Relaxed crystal structures

AgCuFeCrO4 (R3m), relaxed in r2SCAN+U:
{"group": "R3m", "cell": {"a": 3.015, "c": 35.712}, "sites": [["Ag", "3a", 0, 0, 0], ["Cu", "3a", 0, 0, 0.4986], ["Fe", "3a", 0, 0, 0.2457], ["Cr", "3a", 0, 0, 0.7529], ["O", "3a", 0, 0, 0.0587], ["O", "3a", 0, 0, 0.4473], ["O", "3a", 0, 0, 0.5497], ["O", "3a", 0, 0, 0.9415]]}

AgCuFeCrO4 (P2/m), relaxed in r2SCAN+U:
{"group": "P2/m", "cell": {"a": 5.214, "b": 3.013, "c": 12.038, "beta": 98.44}, "sites": [["Ag", "1a", 0, 0, 0], ["Ag", "1e", 0.5, 0.5, 0], ["Cu", "1g", 0.5, 0, 0.5], ["Cu", "1f", 0, 0.5, 0.5], ["Fe", "2m", 0.7541, 0, 0.2608], ["Cr", "2n", 0.2542, 0.5, 0.2607], ["O", "2m", 0.0643, 0, 0.176], ["O", "2n", 0.5539, 0.5, 0.1754], ["O", "2m", 0.4442, 0, 0.346], ["O", "2n", 0.9546, 0.5, 0.3465]]}

AgCuFeCrO4 (P2/m), relaxed in r2SCAN+U:
{"group": "P2/m", "cell": {"a": 5.199, "b": 3.018, "c": 6.209, "beta": 106.35}, "sites": [["Ag", "1a", 0, 0, 0], ["Cu", "1e", 0.5, 0.5, 0], ["Fe", "1g", 0.5, 0, 0.5], ["Cr", "1f", 0, 0.5, 0.5], ["O", "2m", 0.1127, 0, 0.3428], ["O", "2n", 0.608, 0.5, 0.3148]]}

AgCuFeCrO4 (Pmm2), relaxed in r2SCAN+U:
{"group": "Pmm2", "cell": {"a": 3.014, "b": 11.907, "c": 5.216}, "sites": [["Ag", "1a", 0, 0, 0.005], ["Ag", "1c", 0.5, 0, 0.4998], ["Cu", "1b", 0, 0.5, 0.3198], ["Cu", "1d", 0.5, 0.5, 0.849], ["Fe", "2g", 0, 0.2612, 0.6681], ["Cr", "2h", 0.5, 0.2603, 0.1683], ["O", "2g", 0, 0.1759, 0.0066], ["O", "2h", 0.5, 0.1756, 0.4975], ["O", "2g", 0, 0.3459, 0.329], ["O", "2h", 0.5, 0.3465, 0.8403]]}

AgCuFeCrO4 (Pmc21), relaxed in r2SCAN+U:
{"group": "Pmc2_1", "cell": {"a": 11.91, "b": 6.023, "c": 5.215}, "sites": [["Ag", "2a", 0, 0.8731, 0.003], ["Ag", "2a", 0, 0.3775, 0.9991], ["Cu", "2b", 0.5, 0.8657, 0.3292], ["Cu", "2b", 0.5, 0.3853, 0.3406], ["Fe", "4c", 0.2611, 0.8729, 0.6681], ["Cr", "4c", 0.2604, 0.3752, 0.6679], ["O", "4c", 0.1753, 0.8717, 0.0042], ["O", "4c", 0.1761, 0.3792, 0.9981], ["O", "4c", 0.3467, 0.871, 0.3311], ["O", "4c", 0.3458, 0.3799, 0.3382]]}

AgCuFeCrO4 (P2/c), relaxed in r2SCAN+U:
{"group": "P2/c", "cell": {"a": 12.034, "b": 6.023, "c": 5.215, "beta": 98.23}, "sites": [["Ag", "2e", 0, 0.8729, 0.25], ["Ag", "2e", 0, 0.3775, 0.25], ["Cu", "2f", 0.5, 0.1342, 0.25], ["Cu", "2f", 0.5, 0.6152, 0.25], ["Fe", "4g", 0.261, 0.873, 0.0035], ["Cr", "4g", 0.2605, 0.3752, 0.0031], ["O", "4g", 0.1753, 0.8716, 0.3114], ["O", "4g", 0.1761, 0.3793, 0.3052], ["O", "4g", 0.3467, 0.8709, 0.6951], ["O", "4g", 0.3458, 0.3799, 0.7014]]}
